Relaxed structures: I4/mmm TiAl3(101) on Pmn21 Cu2HgSiS4(010)

5 cells of TiAl3(101) on 2 of Cu2HgSiS4(010), with [1-3-1] along [100]; the film is strained by +3.5% and +2.5% in the plane and −1.5% along its normal. The learned potential PET-MAD placed the film on the substrate, for up to three pairs of terminations. DFT then relaxed up to 6 Å on each side of the interface, with the rest of the substrate held and the rest of the film rigid, and the same atoms of each slab alone.

The interface (60 Al, 32 Cu, 16 Hg, 64 S, 16 Si and 20 Ti atoms), relaxed in r2SCAN+rVV10:
208
Lattice="0 7.58 0 -12.498 0 0 0 0 51.2" pbc="T T F"
S -7.129 1.705 6.688
S -0.88 1.705 6.688
S -7.134 5.898 6.679
S -0.885 5.898 6.679
S -10.461 0.006 7.319
S -4.212 0.006 7.319
Cu -9.204 5.772 7.445
Cu -2.955 5.772 7.445
Cu -9.2 1.817 7.452
Cu -2.951 1.817 7.452
Si -6.332 0.009 7.689
Si -0.083 0.009 7.689
Hg -6.313 3.809 7.865
Hg -0.064 3.809 7.865
S -9.999 3.794 8.081
S -3.75 3.794 8.081
Hg -9.321 0.004 9.776
S -6.771 0.001 9.814
Hg -3.072 0.004 9.776
S -0.522 0.001 9.814
Si -9.4 3.795 10.139
Si -3.151 3.795 10.139
S -7.271 3.791 10.297
S -1.022 3.791 10.297
Cu -12.497 1.874 10.996
Cu -6.248 1.874 10.996
Cu -12.494 5.706 10.993
Cu -6.245 5.706 10.993
S -10.223 2.069 11.107
S -3.973 2.069 11.107
S -10.219 5.523 11.106
S -3.97 5.523 11.106
S -7.096 1.689 13.131
S -0.847 1.689 13.131
S -7.096 5.891 13.131
S -0.847 5.891 13.131
Cu -9.366 1.909 13.228
Cu -3.117 1.909 13.228
Cu -9.366 5.671 13.228
Cu -3.117 5.671 13.228
S -10.392 0 13.959
S -4.143 0 13.959
Si -6.273 0 14.156
Si -0.024 0 14.156
Hg -12.456 3.79 14.34
Hg -6.207 3.79 14.34
S -9.921 3.79 14.409
S -3.671 3.79 14.409
S -6.796 0 16.238
S -0.547 0 16.238
Hg -9.332 0 16.307
Hg -3.083 0 16.307
Si -9.398 3.79 16.491
Si -3.149 3.79 16.491
S -7.268 3.79 16.688
S -1.019 3.79 16.688
Cu -12.49 1.881 17.419
Cu -6.241 1.881 17.419
Cu -12.49 5.699 17.419
Cu -6.241 5.699 17.419
S -10.221 2.101 17.516
S -3.972 2.101 17.516
S -10.221 5.479 17.516
S -3.972 5.479 17.516
S -7.096 1.689 19.551
S -0.847 1.689 19.551
Cu -9.366 1.909 19.648
Cu -3.117 1.909 19.648
Cu -9.366 5.671 19.648
Cu -3.117 5.671 19.648
S -7.096 5.891 19.551
S -0.847 5.891 19.551
S -10.392 0 20.379
S -4.143 0 20.379
Si -6.273 0 20.576
Si -0.024 0 20.576
Hg -12.456 3.79 20.76
S -9.921 3.79 20.829
Hg -6.207 3.79 20.76
S -3.671 3.79 20.829
Hg -9.332 0 22.727
S -6.796 0 22.658
Hg -3.083 0 22.727
S -0.547 0 22.658
Si -9.398 3.79 22.911
Si -3.149 3.79 22.911
S -7.268 3.79 23.108
S -1.019 3.79 23.108
Cu -12.49 1.881 23.839
Cu -6.241 1.881 23.839
Cu -12.49 5.699 23.839
Cu -6.241 5.699 23.839
S -10.221 2.101 23.936
S -3.972 2.101 23.936
S -10.221 5.479 23.936
S -3.972 5.479 23.936
S -7.116 1.646 25.91
S -0.898 1.697 25.927
S -0.884 5.845 25.977
S -7.096 5.92 25.954
Cu -3.178 1.84 26.105
Cu -9.378 1.985 26.087
Cu -9.344 5.519 26.08
Cu -3.168 5.769 26.096
S -10.413 7.508 26.41
Hg -6.202 3.751 26.895
Si -0.017 7.566 26.878
Si -6.183 0.01 26.992
S -4.088 0.011 27.096
S -10.069 3.772 27.34
S -3.741 3.832 27.294
Hg -0.216 3.71 27.417
Hg -9.337 0.437 28.547
S -0.057 0.319 28.938
S -6.902 0.178 28.992
Si -9.378 3.845 29.363
Si -3.607 3.928 29.443
S -7.276 3.953 29.378
S -1.467 4.004 29.695
Hg -2.225 0.242 30.197
Cu -6.65 5.94 30.341
S -9.806 2.045 30.519
S -10.209 5.518 30.482
S -4.657 2.379 30.56
S -4.321 5.509 30.747
Cu -12.118 6.765 31.035
Cu -1.322 2.578 31.434
Cu -6.657 0.695 31.451
Al -6.653 3.374 31.727
Al -11.565 1.905 32.034
Al -1.376 5.14 31.984
Al -8.594 6.553 31.972
Al -3.962 0.535 32.079
Ti -3.745 3.473 32.664
Ti -11.128 4.819 32.74
Ti -1.179 0.243 32.82
Ti -8.687 1.728 32.784
Ti -5.968 6.129 32.795
Al -10.74 7.505 33.547
Al -8.298 4.481 33.634
Al -5.867 1.509 33.669
Al -0.815 3.122 33.687
Al -3.213 6.088 33.697
Al -2.97 1.364 34.488
Al -10.491 2.779 34.453
Al -5.502 4.226 34.508
Al -0.414 5.872 34.542
Al -7.912 7.312 34.517
Al -0.132 1.033 35.303
Al -10.136 5.569 35.337
Al -5.143 7.079 35.348
Al -7.686 2.505 35.351
Al -2.673 4.073 35.363
Ti -9.816 0.766 36.187
Ti -4.834 2.284 36.225
Ti -12.314 3.809 36.201
Ti -7.32 5.293 36.205
Ti -2.322 6.862 36.218
Al -7.002 0.506 37.068
Al -1.993 2.043 37.066
Al -9.512 3.552 37.069
Al -4.507 5.072 37.075
Al -11.991 6.591 37.07
Al -4.179 0.278 37.925
Al -11.678 1.794 37.925
Al -6.679 3.31 37.925
Al -1.68 4.826 37.925
Al -9.178 6.342 37.925
Al -1.373 0.02 38.771
Al -8.872 1.536 38.771
Al -3.872 3.052 38.771
Al -11.371 4.568 38.771
Al -6.372 6.084 38.771
Ti -6.056 1.286 39.64
Ti -1.057 2.802 39.64
Ti -8.556 4.318 39.64
Ti -3.556 5.834 39.64
Ti -11.055 7.35 39.64
Al -3.216 1.054 40.49
Al -10.715 2.57 40.49
Al -5.715 4.086 40.49
Al -0.716 5.602 40.49
Al -8.215 7.118 40.49
Al -0.421 0.79 41.335
Al -7.92 2.306 41.335
Al -2.92 3.822 41.335
Al -10.419 5.338 41.335
Al -5.42 6.854 41.335
Al -10.104 0.54 42.132
Al -5.105 2.056 42.132
Al -0.105 3.572 42.132
Al -7.604 5.088 42.132
Al -2.605 6.604 42.132
Ti -7.258 0.312 43.098
Ti -2.259 1.829 43.098
Ti -9.757 3.345 43.098
Ti -4.758 4.861 43.098
Ti -12.257 6.377 43.098
Al -4.507 0.002 43.893
Al -12.006 1.518 43.893
Al -7.007 3.034 43.893
Al -2.008 4.55 43.893
Al -9.507 6.066 43.893
Al -9.471 1.048 44.618
Al -4.472 2.564 44.618
Al -11.97 4.08 44.618
Al -6.971 5.596 44.618
Al -1.972 7.112 44.618

The strained slab of I4/mmm TiAl3(101) alone (60 Al and 20 Ti atoms), relaxed in r2SCAN+rVV10:
80
Lattice="0 7.58 0 -12.498 0 0 0 0 25.6" pbc="T T F"
Al -3.832 0.606 6.482
Al -11.331 2.121 6.482
Al -6.331 3.638 6.482
Al -1.332 5.154 6.482
Al -8.831 6.67 6.483
Ti -1.123 0.264 7.217
Ti -8.622 1.78 7.217
Ti -3.622 3.296 7.217
Ti -11.121 4.812 7.217
Ti -6.122 6.328 7.217
Al -10.797 0.008 8.008
Al -5.798 1.525 8.008
Al -0.799 3.04 8.008
Al -8.297 4.556 8.007
Al -3.298 6.072 8.007
Al -2.92 1.33 8.955
Al -10.419 2.846 8.955
Al -5.42 4.362 8.955
Al -0.42 5.878 8.955
Al -7.919 7.394 8.955
Al -0.135 1.052 9.771
Al -7.634 2.568 9.771
Al -2.634 4.084 9.771
Al -10.133 5.6 9.771
Al -5.134 7.116 9.771
Ti -9.813 0.804 10.647
Ti -4.814 2.32 10.647
Ti -12.313 3.836 10.647
Ti -7.313 5.352 10.647
Ti -2.314 6.868 10.647
Al -6.987 0.557 11.515
Al -1.988 2.073 11.515
Al -9.487 3.589 11.515
Al -4.488 5.105 11.515
Al -11.986 6.621 11.515
Al -4.162 0.313 12.367
Al -11.661 1.829 12.367
Al -6.662 3.345 12.367
Al -1.662 4.861 12.367
Al -9.161 6.377 12.367
Al -1.356 0.055 13.213
Al -8.854 1.571 13.213
Al -3.855 3.087 13.213
Al -11.354 4.603 13.213
Al -6.355 6.119 13.213
Ti -6.039 1.321 14.082
Ti -1.04 2.837 14.082
Ti -8.539 4.353 14.082
Ti -3.539 5.869 14.082
Ti -11.038 7.385 14.082
Al -3.199 1.089 14.933
Al -10.697 2.605 14.933
Al -5.698 4.121 14.933
Al -0.699 5.637 14.933
Al -8.198 7.153 14.933
Al -0.404 0.825 15.777
Al -7.903 2.341 15.777
Al -2.903 3.857 15.777
Al -10.402 5.373 15.777
Al -5.403 6.889 15.777
Al -10.087 0.575 16.575
Al -5.087 2.091 16.575
Al -0.088 3.607 16.575
Al -7.587 5.123 16.575
Al -2.588 6.639 16.575
Ti -7.241 0.348 17.541
Ti -2.241 1.864 17.541
Ti -9.74 3.38 17.541
Ti -4.741 4.896 17.541
Ti -12.24 6.412 17.541
Al -4.49 0.037 18.335
Al -11.989 1.553 18.335
Al -6.99 3.069 18.335
Al -1.991 4.585 18.335
Al -9.489 6.101 18.335
Al -9.454 1.083 19.06
Al -4.454 2.599 19.06
Al -11.953 4.115 19.06
Al -6.954 5.631 19.06
Al -1.955 7.147 19.06

The interface (60 Al, 32 Cu, 16 Hg, 64 S, 16 Si and 20 Ti atoms), relaxed in r2SCAN+rVV10:
208
Lattice="0 7.58 0 -12.498 0 0 0 0 51.2" pbc="T T F"
S -7.129 1.705 6.661
S -0.88 1.705 6.661
S -7.134 5.898 6.653
S -0.885 5.898 6.653
S -10.461 0.006 7.292
S -4.212 0.006 7.292
Cu -9.2 1.817 7.426
Cu -2.951 1.817 7.426
Cu -9.204 5.772 7.419
Cu -2.955 5.772 7.419
Si -6.332 0.009 7.663
Si -0.083 0.009 7.663
Hg -6.313 3.809 7.839
Hg -0.064 3.809 7.839
S -9.999 3.794 8.055
S -3.75 3.794 8.055
Hg -9.321 0.004 9.75
S -6.771 0.001 9.787
Hg -3.072 0.004 9.75
S -0.522 0.001 9.787
Si -9.4 3.795 10.113
Si -3.151 3.795 10.113
S -7.271 3.791 10.271
S -1.022 3.791 10.271
Cu -12.497 1.874 10.97
Cu -6.248 1.874 10.97
Cu -12.494 5.706 10.967
Cu -6.245 5.706 10.967
S -10.223 2.069 11.08
S -3.973 2.069 11.08
S -10.219 5.523 11.079
S -3.97 5.523 11.079
S -7.096 1.689 13.105
S -0.847 1.689 13.105
S -7.096 5.891 13.105
S -0.847 5.891 13.105
Cu -9.366 1.909 13.202
Cu -3.117 1.909 13.202
Cu -9.366 5.671 13.202
Cu -3.117 5.671 13.202
S -10.392 0 13.933
S -4.143 0 13.933
Si -6.273 0 14.13
Si -0.024 0 14.13
Hg -12.456 3.79 14.314
Hg -6.207 3.79 14.314
S -9.921 3.79 14.383
S -3.671 3.79 14.383
S -6.796 0 16.212
S -0.547 0 16.212
Hg -9.332 0 16.281
Hg -3.083 0 16.281
Si -9.398 3.79 16.465
Si -3.149 3.79 16.465
S -7.268 3.79 16.662
S -1.019 3.79 16.662
Cu -12.49 1.881 17.393
Cu -6.241 1.881 17.393
Cu -12.49 5.699 17.393
Cu -6.241 5.699 17.393
S -10.221 2.101 17.49
S -3.972 2.101 17.49
S -10.221 5.479 17.49
S -3.972 5.479 17.49
S -7.096 1.689 19.525
S -0.847 1.689 19.525
S -7.096 5.891 19.525
S -0.847 5.891 19.525
Cu -9.366 1.909 19.622
Cu -3.117 1.909 19.622
Cu -9.366 5.671 19.622
Cu -3.117 5.671 19.622
S -10.392 0 20.352
S -4.143 0 20.352
Si -6.273 0 20.55
Si -0.024 0 20.55
Hg -12.456 3.79 20.733
Hg -6.207 3.79 20.733
S -9.921 3.79 20.803
S -3.671 3.79 20.803
S -6.796 0 22.631
S -0.547 0 22.631
Hg -9.332 0 22.701
Hg -3.083 0 22.701
Si -9.398 3.79 22.884
Si -3.149 3.79 22.884
S -7.268 3.79 23.082
S -1.019 3.79 23.082
Cu -12.49 1.881 23.813
Cu -6.241 1.881 23.813
Cu -12.49 5.699 23.813
Cu -6.241 5.699 23.813
S -10.221 2.101 23.91
S -3.972 2.101 23.91
S -10.221 5.479 23.91
S -3.972 5.479 23.91
S -0.827 5.92 25.948
S -7.068 1.646 25.963
S -0.791 1.714 25.957
Cu -9.317 1.857 26.011
Cu -3.053 1.857 26.003
Cu -9.35 5.637 26.034
Cu -3.088 5.683 26.021
S -7.073 5.855 25.957
S -10.334 7.567 26.747
S -4.163 7.574 26.697
Si -12.433 0.017 26.958
Si -6.284 7.536 27.05
S -9.862 3.728 27.135
Hg -12.367 3.831 27.134
Hg -6.13 3.758 27.064
S -3.581 3.757 27.118
Hg -2.876 0.106 28.881
S -0.438 0.115 29.049
S -7.035 7.464 29.039
Si -3.1 3.91 29.192
Hg -9.7 6.734 29.216
Si -9.494 4.101 29.277
S -7.363 3.589 29.522
S -1.002 4.058 29.529
S -4.203 5.636 29.793
S -10.546 2.332 30.14
S -3.899 2.18 30.174
Cu -6.492 5.531 30.448
Cu -11.682 6.908 30.875
Cu -0.136 2.375 31.157
Cu -7 0.454 31.323
Al -9.572 0.595 31.556
S -9.353 4.83 31.773
Al -7.419 3.186 31.88
Al -0.514 5.017 31.876
Al -2.543 1.883 32.047
Al -4.862 6.429 32.019
Al -10.456 2.987 32.673
Al -0.47 0.172 32.753
Al -7.569 6.071 32.789
Al -5.25 1.49 32.867
Al -2.894 4.611 32.953
Ti -10.731 5.893 33.42
Ti -8.03 1.24 33.621
Ti -0.627 2.889 33.666
Ti -5.581 4.308 33.71
Ti -3.083 7.348 33.752
Al -10.924 1.026 34.407
Al -3.437 2.557 34.545
Al -8.348 3.998 34.497
Al -0.944 5.644 34.546
Al -5.872 7.085 34.609
Al -11.209 3.873 35.299
Al -8.764 6.829 35.286
Al -1.234 0.84 35.382
Al -6.235 2.283 35.398
Al -3.743 5.348 35.442
Al -9.074 2.032 36.19
Al -1.556 3.604 36.217
Al -6.559 5.079 36.236
Al -11.537 6.635 36.193
Al -4.047 0.559 36.258
Ti -11.851 1.839 37.049
Ti -6.894 0.273 37.086
Ti -4.374 3.325 37.105
Ti -9.37 4.853 37.053
Ti -1.863 6.384 37.093
Al -9.699 0.053 37.949
Al -2.2 1.569 37.949
Al -7.2 3.085 37.949
Al -12.199 4.601 37.949
Al -4.7 6.117 37.949
Al -5.012 1.321 38.798
Al -10.011 2.837 38.798
Al -2.513 4.353 38.798
Al -7.512 5.869 38.798
Al -0.013 7.385 38.798
Al -7.819 1.063 39.645
Al -0.32 2.579 39.645
Al -5.319 4.095 39.645
Al -10.318 5.611 39.645
Al -2.819 7.127 39.645
Ti -10.663 0.833 40.502
Ti -3.164 2.349 40.502
Ti -8.164 3.865 40.502
Ti -0.665 5.381 40.502
Ti -5.664 6.897 40.502
Al -0.992 0.59 41.373
Al -5.991 2.106 41.373
Al -10.99 3.622 41.373
Al -3.491 5.138 41.373
Al -8.491 6.654 41.373
Al -3.792 0.329 42.164
Al -8.792 1.845 42.164
Al -1.293 3.361 42.164
Al -6.292 4.877 42.164
Al -11.291 6.393 42.164
Al -6.676 0.136 43.118
Al -11.675 1.652 43.118
Al -4.176 3.168 43.118
Al -9.175 4.684 43.118
Al -1.677 6.2 43.118
Ti -1.99 1.392 43.893
Ti -6.989 2.908 43.893
Ti -11.988 4.424 43.893
Ti -4.489 5.94 43.893
Ti -9.489 7.456 43.893
Al -4.707 1.069 44.644
Al -9.706 2.585 44.644
Al -2.208 4.101 44.644
Al -7.207 5.617 44.644
Al -12.206 7.133 44.644

The strained slab of I4/mmm TiAl3(101) alone (60 Al and 20 Ti atoms), relaxed in r2SCAN+rVV10:
80
Lattice="0 7.58 0 -12.498 0 0 0 0 25.6" pbc="T T F"
Al -10.316 0.571 6.498
Al -2.81 2.082 6.499
Al -7.806 3.595 6.5
Al -0.313 5.117 6.499
Al -5.317 6.636 6.498
Al -0.36 0.11 7.204
Al -5.356 1.628 7.204
Al -10.353 3.143 7.204
Al -2.856 4.656 7.205
Al -7.857 6.17 7.205
Ti -8.115 1.319 8.026
Ti -0.614 2.837 8.026
Ti -5.613 4.354 8.027
Ti -10.614 5.87 8.027
Ti -3.116 7.383 8.026
Al -10.951 1.087 8.991
Al -3.452 2.603 8.99
Al -8.451 4.119 8.99
Al -0.952 5.635 8.991
Al -5.952 7.152 8.991
Al -1.278 0.847 9.783
Al -6.277 2.362 9.783
Al -11.276 3.878 9.784
Al -3.777 5.394 9.784
Al -8.777 6.91 9.784
Al -4.069 0.573 10.641
Al -9.069 2.088 10.641
Al -1.57 3.605 10.641
Al -6.569 5.121 10.641
Al -11.568 6.637 10.641
Ti -6.895 0.332 11.508
Ti -11.894 1.848 11.508
Ti -4.395 3.364 11.508
Ti -9.395 4.88 11.508
Ti -1.896 6.396 11.508
Al -9.718 0.082 12.372
Al -2.22 1.598 12.372
Al -7.219 3.114 12.372
Al -12.218 4.63 12.372
Al -4.719 6.146 12.372
Al -5.032 1.35 13.222
Al -10.031 2.866 13.222
Al -2.532 4.382 13.222
Al -7.531 5.898 13.222
Al -0.032 7.414 13.222
Al -7.838 1.092 14.068
Al -0.339 2.608 14.068
Al -5.338 4.124 14.068
Al -10.337 5.64 14.068
Al -2.839 7.156 14.068
Ti -10.682 0.861 14.925
Ti -3.184 2.377 14.925
Ti -8.183 3.893 14.925
Ti -0.684 5.409 14.925
Ti -5.683 6.925 14.925
Al -1.011 0.619 15.797
Al -6.01 2.135 15.797
Al -11.01 3.651 15.797
Al -3.511 5.167 15.797
Al -8.51 6.682 15.797
Al -3.812 0.358 16.587
Al -8.811 1.874 16.587
Al -1.312 3.39 16.587
Al -6.311 4.906 16.587
Al -11.311 6.422 16.587
Al -6.695 0.164 17.541
Al -11.694 1.68 17.541
Al -4.196 3.196 17.541
Al -9.195 4.712 17.541
Al -1.696 6.228 17.541
Ti -2.009 1.421 18.317
Ti -7.008 2.937 18.317
Ti -12.007 4.453 18.317
Ti -4.509 5.969 18.317
Ti -9.508 7.485 18.317
Al -4.726 1.098 19.067
Al -9.726 2.614 19.067
Al -2.227 4.13 19.067
Al -7.226 5.646 19.067
Al -12.225 7.162 19.067
